Relaxed surfaces of Hf2Pd4Pt9 (P63/mcm)

Miller indices refer to the conventional cell with roughly a = 4.8 Å, c = 22.9 Å. A slab's termination, or an adsorbate's site, needn't be the most stable one. Unless it was free, the lattice is the bulk crystal's, which may come from another functional.

A (0001) slab (4 Hf, 8 Pd and 18 Pt atoms), relaxed in r2SCAN:
30
Lattice="4.8413 0 0 -2.4207 4.1927 0 0 0 35.7016" pbc="T T F"
Pt 3.238 0 7.511
Pt 0.801 1.388 7.511
Pt -1.619 2.805 7.511
Hf 0 0 9.744
Pd 2.421 1.398 9.779
Pd 0 2.795 9.779
Pt 3.198 0 12.079
Pt 0.821 1.423 12.079
Pt -1.599 2.77 12.079
Hf 0 0 14.39
Pd 2.421 1.398 14.397
Pd 0 2.795 14.397
Pt 3.239 0 16.661
Pt 0.801 1.387 16.661
Pt -1.62 2.805 16.661
Pt 1.602 0 19.041
Pt -0.801 1.387 19.041
Pt 1.62 2.805 19.041
Hf 0 0 21.311
Pd 2.421 1.398 21.304
Pd 0 2.795 21.304
Pt 1.643 0 23.622
Pt -0.821 1.423 23.622
Pt 1.599 2.77 23.622
Pd 2.421 1.398 25.922
Pd 0 2.795 25.922
Hf 0 0 25.957
Pt 1.603 0 28.191
Pt -0.801 1.388 28.191
Pt 1.619 2.805 28.191

A (0001) slab with H added as an adsorbate (1 H, 12 Hf, 24 Pd and 54 Pt atoms), relaxed in r2SCAN with the first 45 atoms held:
91
Lattice="0 8.3854 0 -7.262 4.1927 0 0 0 35.7016" pbc="T T F"
Pt -1.619 2.805 6.261
Pt -4.023 4.193 6.261
Pt -6.461 5.581 6.261
Pt -1.619 5.581 6.261
Pt -4.04 6.997 6.261
Pt -6.444 8.385 6.261
Pt -1.603 8.385 6.261
Pt -4.04 9.773 6.261
Pt -6.461 11.19 6.261
Hf 0 0 8.494
Pd -2.421 1.398 8.529
Pd -4.841 2.795 8.529
Pd 0 2.795 8.529
Hf -2.421 4.193 8.494
Pd -4.841 5.59 8.529
Pd 0 5.59 8.529
Pd -2.421 6.988 8.529
Hf -4.841 8.385 8.494
Pt -1.599 2.77 10.829
Pt -4.064 4.193 10.829
Pt -6.44 5.616 10.829
Pt -1.599 5.616 10.829
Pt -4.02 6.963 10.829
Pt -6.484 8.385 10.829
Pt -1.643 8.385 10.829
Pt -4.02 9.808 10.829
Pt -6.44 11.155 10.829
Hf 0 0 13.14
Pd -2.421 1.398 13.147
Pd -4.841 2.795 13.147
Pd 0 2.795 13.147
Hf -2.421 4.193 13.14
Pd -4.841 5.59 13.147
Pd 0 5.59 13.147
Pd -2.421 6.988 13.147
Hf -4.841 8.385 13.14
Pt -1.62 2.805 15.411
Pt -4.023 4.193 15.411
Pt -6.461 5.58 15.411
Pt -1.62 5.58 15.411
Pt -4.04 6.998 15.411
Pt -6.443 8.385 15.411
Pt -1.602 8.385 15.411
Pt -4.04 9.773 15.411
Pt -6.461 11.191 15.411
Pt -0.802 1.388 17.805
Pt -3.222 2.804 17.805
Pt -5.659 4.193 17.805
Pt -0.817 4.193 17.805
Pt -3.222 5.581 17.805
Pt -5.643 6.997 17.805
Pt -0.802 6.997 17.805
Pt -3.238 8.385 17.805
Pt -5.643 9.774 17.805
Hf 0 0 20.078
Pd -2.419 1.397 20.077
Pd -4.842 2.796 20.077
Pd 0 2.794 20.077
Hf -2.421 4.193 20.077
Pd -4.842 5.589 20.077
Pd 0 5.592 20.077
Pd -2.419 6.988 20.077
Hf -4.841 8.385 20.08
Pt -0.817 1.416 22.404
Pt -3.238 2.777 22.396
Pt -5.627 4.193 22.404
Pt -0.786 4.193 22.396
Pt -3.238 5.609 22.396
Pt -5.659 6.97 22.397
Pt -0.817 6.969 22.404
Pt -3.206 8.385 22.397
Pt -5.659 9.801 22.397
Hf 0 0 24.729
Pd -2.419 1.398 24.701
Pd -4.842 2.797 24.701
Pd -0.001 2.794 24.701
Hf -2.421 4.193 24.721
Pd -4.842 5.588 24.701
Pd -0.001 5.592 24.701
Pd -2.419 6.987 24.701
Hf -4.841 8.385 24.728
Pt -0.815 1.411 27.016
Pt -3.223 2.803 26.976
Pt -5.633 4.193 27.016
Pt -0.816 4.193 26.976
Pt -3.223 5.582 26.976
Pt -5.636 7.009 26.979
Pt -0.815 6.974 27.016
Pt -3.252 8.385 26.979
Pt -5.636 9.762 26.979
H 0 0 27.913

A (0001) slab with H added as an adsorbate (1 H, 12 Hf, 24 Pd and 54 Pt atoms), relaxed in r2SCAN with the first 45 atoms held:
91
Lattice="0 8.3854 0 -7.262 4.1927 0 0 0 35.7016" pbc="T T F"
Pt -1.619 2.805 6.261
Pt -4.023 4.193 6.261
Pt -6.461 5.581 6.261
Pt -1.619 5.581 6.261
Pt -4.04 6.997 6.261
Pt -6.444 8.385 6.261
Pt -1.603 8.385 6.261
Pt -4.04 9.773 6.261
Pt -6.461 11.19 6.261
Hf 0 0 8.494
Pd -2.421 1.398 8.529
Pd -4.841 2.795 8.529
Pd 0 2.795 8.529
Hf -2.421 4.193 8.494
Pd -4.841 5.59 8.529
Pd 0 5.59 8.529
Pd -2.421 6.988 8.529
Hf -4.841 8.385 8.494
Pt -1.599 2.77 10.829
Pt -4.064 4.193 10.829
Pt -6.44 5.616 10.829
Pt -1.599 5.616 10.829
Pt -4.02 6.963 10.829
Pt -6.484 8.385 10.829
Pt -1.643 8.385 10.829
Pt -4.02 9.808 10.829
Pt -6.44 11.155 10.829
Hf 0 0 13.14
Pd -2.421 1.398 13.147
Pd -4.841 2.795 13.147
Pd 0 2.795 13.147
Hf -2.421 4.193 13.14
Pd -4.841 5.59 13.147
Pd 0 5.59 13.147
Pd -2.421 6.988 13.147
Hf -4.841 8.385 13.14
Pt -1.62 2.805 15.411
Pt -4.023 4.193 15.411
Pt -6.461 5.58 15.411
Pt -1.62 5.58 15.411
Pt -4.04 6.998 15.411
Pt -6.443 8.385 15.411
Pt -1.602 8.385 15.411
Pt -4.04 9.773 15.411
Pt -6.461 11.191 15.411
Pt -0.802 1.39 17.806
Pt -3.223 2.806 17.806
Pt -5.659 4.194 17.805
Pt -0.819 4.194 17.806
Pt -3.223 5.582 17.806
Pt -5.644 6.998 17.806
Pt -0.802 6.998 17.805
Pt -3.239 8.387 17.806
Pt -5.643 9.775 17.805
Hf 0 0.001 20.078
Pd -2.422 1.398 20.078
Pd -4.842 2.797 20.078
Pd 0 2.797 20.078
Hf -2.422 4.195 20.081
Pd -4.843 5.594 20.078
Pd -0.001 5.592 20.078
Pd -2.423 6.991 20.078
Hf -4.842 8.387 20.079
Pt -0.818 1.416 22.398
Pt -3.237 2.777 22.397
Pt -5.626 4.194 22.396
Pt -0.787 4.192 22.397
Pt -3.239 5.61 22.398
Pt -5.661 6.969 22.406
Pt -0.819 6.97 22.396
Pt -3.205 8.387 22.406
Pt -5.658 9.801 22.4
Pd -4.839 2.796 24.693
Hf -2.423 4.197 24.729
Pd -4.843 5.593 24.702
Pd -0.002 5.588 24.693
Pd -7.26 6.986 24.707
Pd -2.422 6.991 24.702
Hf -4.842 8.386 24.734
Pd -2.42 9.781 24.707
Hf -7.26 12.575 24.722
Pt -0.803 1.391 26.974
Pt -3.223 2.814 26.981
Pt -5.66 4.19 26.976
Pt -0.826 4.199 26.981
Pt -3.212 5.564 26.977
Pt -5.667 6.992 27.024
Pt -0.799 6.996 26.976
Pt -3.222 8.404 27.024
Pt -5.66 9.803 26.974
H -4.505 7.803 28.049

A (0001) slab with H added as an adsorbate (1 H, 12 Hf, 24 Pd and 54 Pt atoms), relaxed in r2SCAN with the first 45 atoms held:
91
Lattice="0 8.3854 0 -7.262 4.1927 0 0 0 35.7016" pbc="T T F"
Pt -1.619 2.805 6.261
Pt -4.023 4.193 6.261
Pt -6.461 5.581 6.261
Pt -1.619 5.581 6.261
Pt -4.04 6.997 6.261
Pt -6.444 8.385 6.261
Pt -1.603 8.385 6.261
Pt -4.04 9.773 6.261
Pt -6.461 11.19 6.261
Hf 0 0 8.494
Pd -2.421 1.398 8.529
Pd -4.841 2.795 8.529
Pd 0 2.795 8.529
Hf -2.421 4.193 8.494
Pd -4.841 5.59 8.529
Pd 0 5.59 8.529
Pd -2.421 6.988 8.529
Hf -4.841 8.385 8.494
Pt -1.599 2.77 10.829
Pt -4.064 4.193 10.829
Pt -6.44 5.616 10.829
Pt -1.599 5.616 10.829
Pt -4.02 6.963 10.829
Pt -6.484 8.385 10.829
Pt -1.643 8.385 10.829
Pt -4.02 9.808 10.829
Pt -6.44 11.155 10.829
Hf 0 0 13.14
Pd -2.421 1.398 13.147
Pd -4.841 2.795 13.147
Pd 0 2.795 13.147
Hf -2.421 4.193 13.14
Pd -4.841 5.59 13.147
Pd 0 5.59 13.147
Pd -2.421 6.988 13.147
Hf -4.841 8.385 13.14
Pt -1.62 2.805 15.411
Pt -4.023 4.193 15.411
Pt -6.461 5.58 15.411
Pt -1.62 5.58 15.411
Pt -4.04 6.998 15.411
Pt -6.443 8.385 15.411
Pt -1.602 8.385 15.411
Pt -4.04 9.773 15.411
Pt -6.461 11.191 15.411
Pt -0.802 1.388 17.804
Pt -3.222 2.805 17.804
Pt -5.66 4.192 17.804
Pt -0.818 4.193 17.804
Pt -3.221 5.58 17.804
Pt -5.643 6.998 17.804
Pt -0.801 6.998 17.804
Pt -3.239 8.386 17.804
Pt -5.642 9.773 17.804
Pd -2.421 1.398 20.077
Pd -4.839 2.795 20.076
Pd -0.001 2.793 20.076
Hf -7.261 4.193 20.076
Hf -2.422 4.193 20.076
Pd -4.841 5.59 20.073
Pd 0 5.59 20.074
Pd -2.422 6.99 20.076
Hf -4.841 8.384 20.076
Pt -0.822 1.416 22.402
Pt -3.236 2.773 22.402
Pt -5.627 4.192 22.391
Pt -0.785 4.192 22.391
Pt -3.237 5.609 22.391
Pt -5.66 6.97 22.391
Pt -0.819 6.969 22.391
Pt -3.204 8.389 22.402
Pt -5.658 9.803 22.391
Pd -2.421 1.398 24.727
Pd -4.838 2.798 24.693
Pd 0 2.791 24.693
Hf -2.416 4.194 24.711
Pd -4.841 5.59 24.683
Pd 0 5.59 24.684
Pd -2.425 6.99 24.693
Hf -4.845 8.389 24.711
Hf -0.001 8.381 24.711
Pt -0.743 1.403 27.017
Pt -3.265 2.848 27.017
Pt -5.666 4.195 26.965
Pt -0.815 4.206 26.965
Pt -3.221 5.574 26.965
Pt -5.637 7.002 26.965
Pt -0.792 6.988 26.965
Pt -3.255 8.327 27.017
Pt -5.655 9.77 26.965
H -2.421 1.398 27.737

A (0001) slab with OH added as an adsorbate (1 H, 12 Hf, 1 O, 24 Pd and 54 Pt atoms), relaxed in r2SCAN with the first 45 atoms held:
92
Lattice="0 8.3854 0 -7.262 4.1927 0 0 0 35.7016" pbc="T T F"
Pt -1.619 2.805 6.261
Pt -4.023 4.193 6.261
Pt -6.461 5.581 6.261
Pt -1.619 5.581 6.261
Pt -4.04 6.997 6.261
Pt -6.444 8.385 6.261
Pt -1.603 8.385 6.261
Pt -4.04 9.773 6.261
Pt -6.461 11.19 6.261
Hf 0 0 8.494
Pd -2.421 1.398 8.529
Pd -4.841 2.795 8.529
Pd 0 2.795 8.529
Hf -2.421 4.193 8.494
Pd -4.841 5.59 8.529
Pd 0 5.59 8.529
Pd -2.421 6.988 8.529
Hf -4.841 8.385 8.494
Pt -1.599 2.77 10.829
Pt -4.064 4.193 10.829
Pt -6.44 5.616 10.829
Pt -1.599 5.616 10.829
Pt -4.02 6.963 10.829
Pt -6.484 8.385 10.829
Pt -1.643 8.385 10.829
Pt -4.02 9.808 10.829
Pt -6.44 11.155 10.829
Hf 0 0 13.14
Pd -2.421 1.398 13.147
Pd -4.841 2.795 13.147
Pd 0 2.795 13.147
Hf -2.421 4.193 13.14
Pd -4.841 5.59 13.147
Pd 0 5.59 13.147
Pd -2.421 6.988 13.147
Hf -4.841 8.385 13.14
Pt -1.62 2.805 15.411
Pt -4.023 4.193 15.411
Pt -6.461 5.58 15.411
Pt -1.62 5.58 15.411
Pt -4.04 6.998 15.411
Pt -6.443 8.385 15.411
Pt -1.602 8.385 15.411
Pt -4.04 9.773 15.411
Pt -6.461 11.191 15.411
Pt -0.803 1.39 17.805
Pt -3.224 2.808 17.804
Pt -5.662 4.196 17.806
Pt -0.82 4.196 17.804
Pt -3.223 5.583 17.807
Pt -5.644 7 17.805
Pt -0.803 7.002 17.806
Pt -3.24 8.388 17.805
Pt -5.645 9.778 17.806
Hf -0.002 0.004 20.09
Pd -2.423 1.404 20.075
Pd -4.842 2.8 20.077
Pd -0.005 2.801 20.075
Hf -2.422 4.195 20.087
Pd -4.844 5.593 20.078
Pd -0.004 5.593 20.077
Pd -2.422 6.991 20.078
Hf -4.844 8.391 20.082
Pt -0.819 1.418 22.394
Pt -3.246 2.778 22.4
Pt -5.629 4.191 22.404
Pt -0.783 4.201 22.4
Pt -3.242 5.616 22.394
Pt -5.664 6.978 22.39
Pt -0.815 6.97 22.404
Pt -3.211 8.394 22.39
Pt -5.663 9.809 22.408
Hf -0.007 0.011 24.729
Pd -2.427 1.418 24.697
Pd -4.814 2.798 24.743
Pd -0.014 2.811 24.697
Hf -2.431 4.211 24.721
Pd -4.856 5.6 24.683
Pd -0.016 5.568 24.743
Pd -2.422 7.005 24.683
Hf -4.847 8.395 24.728
Pt -0.788 1.364 26.939
Pt -3.262 5.65 26.944
Pt -3.25 2.834 27.017
Pt -5.675 4.217 26.981
Pt -0.829 4.232 27.017
Pt -5.652 7.012 26.973
Pt -0.814 7.023 26.981
Pt -3.247 8.401 26.973
Pt -5.653 9.791 26.981
O -1.957 3.39 28.72
H -2.387 4.135 29.162

A (0001) slab with OH added as an adsorbate (1 H, 12 Hf, 1 O, 24 Pd and 54 Pt atoms), relaxed in r2SCAN with the first 45 atoms held:
92
Lattice="0 8.3854 0 -7.262 4.1927 0 0 0 35.7016" pbc="T T F"
Pt -1.619 2.805 6.261
Pt -4.023 4.193 6.261
Pt -6.461 5.581 6.261
Pt -1.619 5.581 6.261
Pt -4.04 6.997 6.261
Pt -6.444 8.385 6.261
Pt -1.603 8.385 6.261
Pt -4.04 9.773 6.261
Pt -6.461 11.19 6.261
Hf 0 0 8.494
Pd -2.421 1.398 8.529
Pd -4.841 2.795 8.529
Pd 0 2.795 8.529
Hf -2.421 4.193 8.494
Pd -4.841 5.59 8.529
Pd 0 5.59 8.529
Pd -2.421 6.988 8.529
Hf -4.841 8.385 8.494
Pt -1.599 2.77 10.829
Pt -4.064 4.193 10.829
Pt -6.44 5.616 10.829
Pt -1.599 5.616 10.829
Pt -4.02 6.963 10.829
Pt -6.484 8.385 10.829
Pt -1.643 8.385 10.829
Pt -4.02 9.808 10.829
Pt -6.44 11.155 10.829
Hf 0 0 13.14
Pd -2.421 1.398 13.147
Pd -4.841 2.795 13.147
Pd 0 2.795 13.147
Hf -2.421 4.193 13.14
Pd -4.841 5.59 13.147
Pd 0 5.59 13.147
Pd -2.421 6.988 13.147
Hf -4.841 8.385 13.14
Pt -1.62 2.805 15.411
Pt -4.023 4.193 15.411
Pt -6.461 5.58 15.411
Pt -1.62 5.58 15.411
Pt -4.04 6.998 15.411
Pt -6.443 8.385 15.411
Pt -1.602 8.385 15.411
Pt -4.04 9.773 15.411
Pt -6.461 11.191 15.411
Pt -0.802 1.389 17.804
Pt -3.222 2.806 17.804
Pt -5.659 4.193 17.804
Pt -0.819 4.193 17.804
Pt -3.222 5.58 17.804
Pt -5.643 6.997 17.802
Pt -0.802 6.997 17.803
Pt -3.239 8.387 17.804
Pt -5.642 9.774 17.804
Hf 0 0.002 20.079
Pd -2.421 1.399 20.075
Pd -4.841 2.796 20.074
Hf -2.42 4.195 20.086
Pd -4.842 5.597 20.075
Pd -7.258 6.992 20.074
Pd -2.421 6.99 20.075
Hf -4.84 8.387 20.083
Pd -7.261 9.783 20.076
Pt -0.819 1.417 22.395
Pt -3.24 2.775 22.394
Pt -5.631 4.191 22.388
Pt -0.791 4.185 22.399
Pt -3.241 5.605 22.394
Pt -5.67 6.958 22.402
Pt -0.821 6.97 22.39
Pt -3.21 8.386 22.395
Pt -5.662 9.799 22.394
Hf -0.001 0.005 24.725
Pd -2.411 1.403 24.696
Pd -4.843 2.807 24.684
Hf -2.423 4.201 24.732
Pd -4.851 5.612 24.705
Pd -0.006 5.59 24.685
Pd -7.225 6.993 24.737
Pd -2.425 6.992 24.689
Hf -4.835 8.399 24.733
Pt -0.828 1.378 26.974
Pt -3.236 2.802 26.973
Pt -5.669 4.175 26.967
Pt -0.842 4.199 26.977
Pt -3.219 5.564 26.957
Pt -5.683 6.98 27.028
Pt -0.814 6.994 26.967
Pt -3.244 8.393 26.963
Pt -5.661 9.801 26.954
O -5.096 7.233 28.935
H -5.471 8.067 29.248
